Relaxed structures from a DFT study of the etch step NF3(g) → F (on 1 Hf) + NF2 (on 1 Hf) (NF3 breaking its N-F bond) on bare monoclinic HfO2(-111)

They can include metastable forms and reference structures, such as a clean host or a free molecule. Learned potentials proposed many of the starting structures, and made any amorphous part.

A slab (F3Hf36NO72), relaxed in r2SCAN+rVV10 with the first 36 atoms held:
112
Lattice="11.8704 0 0 -4.9449 11.0328 0 0 0 25" pbc="T T F"
O 7.925 3.174 6
O 2.319 6.852 6
O -3.286 10.529 6
O 10.59 0.415 6.448
O 4.985 4.093 6.448
O -0.62 7.771 6.448
O 4.385 0.5 6.553
O -1.22 4.177 6.553
O 5.045 7.855 6.553
O 8.164 0.628 6.949
Hf 9.442 2.306 6.904
O 2.559 4.306 6.949
Hf 3.837 5.984 6.904
O -3.046 7.983 6.949
Hf -1.768 9.662 6.904
O 1.771 1.988 7.136
O 8.036 5.665 7.136
O 2.431 9.343 7.136
Hf 3.791 2.556 7.16
Hf -1.815 6.234 7.16
Hf 4.451 9.911 7.16
Hf 6.25 0.095 7.445
Hf 0.579 0.316 7.425
Hf 0.645 3.773 7.445
Hf 6.844 3.994 7.425
Hf 6.91 7.45 7.445
Hf 1.239 7.671 7.425
O 5.826 2.099 7.943
O 0.221 5.776 7.943
O 6.486 9.454 7.943
O -0.571 2.208 8.154
O 5.695 5.886 8.154
O 0.089 9.564 8.154
O 8.513 3.061 8.492
O 2.908 6.738 8.492
O -2.697 10.416 8.492
O 3.735 2.889 9.128
O -1.87 6.565 9.132
O 4.396 10.248 9.131
O 6.636 0.179 9.497
O 1.029 3.859 9.496
O 7.297 7.535 9.498
O 0.225 0.261 9.733
O 6.49 3.94 9.731
O 0.886 7.617 9.732
Hf 5.489 2.023 10.034
Hf -0.12 5.699 10.033
Hf 6.145 9.379 10.032
O 4.218 0.428 10.212
O -1.391 4.106 10.209
O 4.876 7.785 10.2
Hf -0.286 2.238 10.274
Hf 5.978 5.915 10.274
Hf 0.374 9.591 10.274
Hf 8.536 3.531 10.503
Hf 2.934 7.217 10.5
Hf -2.671 10.892 10.499
O 9.645 1.668 10.577
O 4.036 5.351 10.574
O -1.572 9.023 10.567
Hf 8.369 0.079 10.746
Hf 2.765 3.756 10.738
Hf -2.839 7.43 10.742
O 1.764 1.836 11.041
O 8.027 5.51 11.046
O 2.424 9.195 11.044
O 7.223 1.919 11.277
O 1.615 5.597 11.279
O -3.99 9.272 11.278
O 4.511 2.897 11.631
O -1.084 6.569 11.645
O 5.175 10.24 11.643
O -0.256 2.712 12.283
O 6.001 6.388 12.285
O 0.385 10.026 12.288
O 8.817 3.561 12.634
O 3.214 7.248 12.621
O -2.387 10.921 12.62
O 8.027 0.001 12.838
O 2.427 3.677 12.831
O -3.18 7.352 12.83
Hf 7.673 5.457 13.348
Hf 2.005 5.683 13.331
Hf -3.602 9.354 13.33
Hf 1.41 1.78 13.351
Hf 7.611 2.001 13.354
Hf 2.067 9.136 13.356
O 0.223 0.106 13.644
Hf 4.456 3.214 13.601
O 6.473 3.787 13.638
Hf -1.142 6.896 13.617
Hf 5.128 10.571 13.612
O 5.667 1.456 13.737
O 0.882 7.464 13.673
O 0.088 5.146 13.819
O 6.357 8.82 13.83
Hf -1.183 3.469 13.868
Hf 5.074 7.144 13.874
Hf -0.537 10.822 13.862
O 9.51 1.578 14.205
O 3.864 5.279 14.226
O -1.742 8.948 14.23
O 3.266 1.681 14.336
O -2.336 5.361 14.327
O 3.929 9.036 14.332
O 0.333 2.605 14.777
O 6.592 6.272 14.778
O 0.994 9.983 14.78
N 7.367 2.238 15.948
F 6.139 2.598 16.448
F 8.189 3.217 16.458
F 7.685 1.147 16.691

A slab (F3Hf36NO72), relaxed in r2SCAN+rVV10 with the first 36 atoms held:
112
Lattice="11.8704 0 0 -4.9449 11.0328 0 0 0 25" pbc="T T F"
O 7.925 3.174 6
O 2.319 6.852 6
O -3.286 10.529 6
O 10.59 0.415 6.448
O 4.985 4.093 6.448
O -0.62 7.771 6.448
O 4.385 0.5 6.553
O -1.22 4.177 6.553
O 5.045 7.855 6.553
O 8.164 0.628 6.949
Hf 9.442 2.306 6.904
O 2.559 4.306 6.949
Hf 3.837 5.984 6.904
O -3.046 7.983 6.949
Hf -1.768 9.662 6.904
O 1.771 1.988 7.136
O 8.036 5.665 7.136
O 2.431 9.343 7.136
Hf 3.791 2.556 7.16
Hf -1.815 6.234 7.16
Hf 4.451 9.911 7.16
Hf 6.25 0.095 7.445
Hf 0.579 0.316 7.425
Hf 0.645 3.773 7.445
Hf 6.844 3.994 7.425
Hf 6.91 7.45 7.445
Hf 1.239 7.671 7.425
O 5.826 2.099 7.943
O 0.221 5.776 7.943
O 6.486 9.454 7.943
O -0.571 2.208 8.154
O 5.695 5.886 8.154
O 0.089 9.564 8.154
O 8.513 3.061 8.492
O 2.908 6.738 8.492
O -2.697 10.416 8.492
O 3.738 2.895 9.13
O -1.868 6.574 9.13
O 4.398 10.249 9.131
O 6.638 0.183 9.496
O 1.031 3.859 9.497
O 7.298 7.537 9.497
O 0.225 0.263 9.734
O 6.49 3.94 9.734
O 0.885 7.619 9.734
Hf 5.486 2.023 10.032
Hf -0.122 5.704 10.036
Hf 6.147 9.378 10.032
O 4.212 0.432 10.187
O -1.392 4.106 10.191
O 4.874 7.786 10.194
Hf -0.287 2.241 10.273
Hf 5.979 5.919 10.274
Hf 0.373 9.596 10.273
Hf 8.539 3.54 10.5
Hf 2.934 7.216 10.5
Hf -2.671 10.896 10.499
O 9.644 1.671 10.579
O 4.04 5.348 10.578
O -1.564 9.027 10.585
Hf 8.372 0.079 10.74
Hf 2.767 3.755 10.74
Hf -2.833 7.429 10.747
O 1.761 1.84 11.041
O 8.026 5.516 11.043
O 2.422 9.195 11.041
O 7.22 1.918 11.278
O 1.618 5.595 11.274
O -3.988 9.274 11.278
O 4.514 2.88 11.647
O -1.099 6.548 11.646
O 5.175 10.238 11.645
O -0.257 2.731 12.281
O 6.006 6.403 12.281
O 0.409 10.107 12.274
O 8.823 3.57 12.618
O 3.229 7.25 12.618
O -2.386 10.931 12.62
O 8.034 0.006 12.832
O 2.427 3.684 12.83
O -3.177 7.361 12.839
Hf 1.409 1.79 13.347
Hf 7.609 2.008 13.33
Hf 7.675 5.464 13.345
Hf 2.002 5.687 13.323
Hf 2.072 9.143 13.334
Hf -3.604 9.366 13.327
O 0.215 0.119 13.631
Hf 4.463 3.227 13.616
O 6.481 3.794 13.629
Hf -1.146 6.909 13.634
O 0.869 7.48 13.551
Hf 5.122 10.58 13.614
O 6.355 8.835 13.838
O 5.699 1.478 13.852
Hf -1.189 3.478 13.87
O 0.097 5.16 13.856
Hf 5.077 7.153 13.87
Hf -0.528 10.834 13.866
O 9.473 1.607 14.225
O 3.866 5.282 14.225
O -1.744 8.969 14.225
O 3.268 1.689 14.326
O -2.341 5.355 14.323
O 3.925 9.042 14.326
O 0.327 2.605 14.775
O 6.594 6.281 14.774
O 0.974 9.933 14.771
N -0.404 6.929 16.201
F 0.956 6.833 16.399
F -0.877 5.87 16.929
F -0.742 7.998 16.969

A slab (F3Hf36NO72), relaxed in r2SCAN+rVV10 with the first 36 atoms held:
112
Lattice="11.8704 0 0 -4.9449 11.0328 0 0 0 25" pbc="T T F"
O 7.925 3.174 6
O 2.319 6.852 6
O -3.286 10.529 6
O 10.59 0.415 6.448
O 4.985 4.093 6.448
O -0.62 7.771 6.448
O 4.385 0.5 6.553
O -1.22 4.177 6.553
O 5.045 7.855 6.553
O 8.164 0.628 6.949
Hf 9.442 2.306 6.904
O 2.559 4.306 6.949
Hf 3.837 5.984 6.904
O -3.046 7.983 6.949
Hf -1.768 9.662 6.904
O 1.771 1.988 7.136
O 8.036 5.665 7.136
O 2.431 9.343 7.136
Hf 3.791 2.556 7.16
Hf -1.815 6.234 7.16
Hf 4.451 9.911 7.16
Hf 6.25 0.095 7.445
Hf 0.579 0.316 7.425
Hf 0.645 3.773 7.445
Hf 6.844 3.994 7.425
Hf 6.91 7.45 7.445
Hf 1.239 7.671 7.425
O 5.826 2.099 7.943
O 0.221 5.776 7.943
O 6.486 9.454 7.943
O -0.571 2.208 8.154
O 5.695 5.886 8.154
O 0.089 9.564 8.154
O 8.513 3.061 8.492
O 2.908 6.738 8.492
O -2.697 10.416 8.492
O 3.737 2.894 9.13
O -1.869 6.572 9.131
O 4.397 10.247 9.131
O 6.637 0.181 9.496
O 1.03 3.858 9.497
O 7.298 7.537 9.497
O 0.225 0.262 9.733
O 6.491 3.94 9.734
O 0.885 7.618 9.733
Hf 5.486 2.023 10.032
Hf -0.122 5.704 10.037
Hf 6.148 9.377 10.032
O 4.213 0.431 10.191
O -1.391 4.107 10.199
O 4.875 7.786 10.197
Hf -0.287 2.239 10.273
Hf 5.98 5.918 10.274
Hf 0.372 9.595 10.274
Hf 8.539 3.538 10.499
Hf 2.935 7.216 10.499
Hf -2.671 10.895 10.5
O 9.642 1.669 10.574
O 4.04 5.347 10.576
O -1.567 9.028 10.582
Hf 8.372 0.077 10.741
Hf 2.766 3.755 10.74
Hf -2.835 7.43 10.747
O 1.762 1.84 11.041
O 8.027 5.516 11.044
O 2.422 9.193 11.042
O 7.219 1.917 11.278
O 1.62 5.596 11.273
O -3.989 9.273 11.281
O 4.514 2.881 11.646
O -1.097 6.559 11.645
O 5.177 10.24 11.645
O -0.264 2.708 12.283
O 6.007 6.398 12.282
O 0.404 10.094 12.277
O 8.821 3.566 12.617
O 3.228 7.245 12.618
O -2.39 10.931 12.621
O 8.034 0.004 12.831
O 2.425 3.682 12.83
O -3.176 7.359 12.841
Hf 7.607 2.004 13.33
Hf 7.674 5.461 13.348
Hf 2.002 5.686 13.324
Hf 2.069 9.14 13.339
Hf -3.603 9.366 13.33
Hf 1.408 1.788 13.351
O 0.216 0.116 13.648
Hf 4.462 3.224 13.615
O 6.481 3.791 13.634
Hf -1.148 6.904 13.631
O 0.874 7.473 13.573
Hf 5.122 10.577 13.615
O 5.696 1.476 13.846
O 0.084 5.152 13.808
O 6.354 8.831 13.834
Hf -1.194 3.473 13.864
Hf 5.076 7.15 13.87
Hf -0.529 10.83 13.869
O 9.471 1.603 14.227
O 3.868 5.278 14.226
O -1.742 8.969 14.226
O 3.267 1.688 14.329
O -2.342 5.348 14.326
O 3.926 9.039 14.326
O 0.329 2.617 14.777
O 6.593 6.279 14.775
O 0.981 9.943 14.771
F -0.517 7.015 16.084
F 1.385 5.989 16.329
N 0.045 5.806 16.619
F 0.009 6.08 17.945
